Relaxed crystal structures

SnWO4 (P2/c), relaxed in r2SCAN+U:
{"group": "P2/c", "cell": {"a": 4.987, "b": 7.535, "c": 5.02, "beta": 84.74}, "sites": [["Sn", "2f", 0.5, 0.717, 0.25], ["W", "2e", 0, 0.14, 0.25], ["O", "4g", 0.2121, 0.9168, 0.4187], ["O", "4g", 0.2332, 0.2864, 0.3727]]}

V2WO6 (Pbcn), relaxed in r2SCAN+U:
{"group": "Pbcn", "cell": {"a": 4.546, "b": 16.568, "c": 5.052}, "sites": [["V", "4c", 0, 0.0497, 0.25], ["W", "4c", 0, 0.3824, 0.25], ["V", "4c", 0, 0.717, 0.25], ["O", "8d", 0.2757, 0.1242, 0.4278], ["O", "8d", 0.2634, 0.4579, 0.4008], ["O", "8d", 0.274, 0.7947, 0.4084]]}

WMo2O6 (P-31m), relaxed in r2SCANh:
{"group": "P-31m", "cell": {"a": 4.896, "c": 4.707}, "sites": [["W", "1a", 0, 0, 0], ["Mo", "2d", "1/3", "2/3", 0.5], ["O", "6k", 0.3164, 0, 0.2384]]}
